Relaxed crystal structures

FeCo4 (I4/m), relaxed in r2SCAN:
{"group": "I4/m", "cell": {"a": 6.297, "c": 2.809}, "sites": [["Fe", "2a", 0, 0, 0], ["Co", "8h", 0.2009, 0.3992, 0]]}

Co2FeGe (P4/mmm), relaxed in r2SCAN:
{"group": "P4/mmm", "cell": {"a": 4.003, "c": 2.91}, "sites": [["Fe", "1a", 0, 0, 0], ["Ge", "1c", 0.5, 0.5, 0], ["Co", "2e", 0, 0.5, 0.5]]}
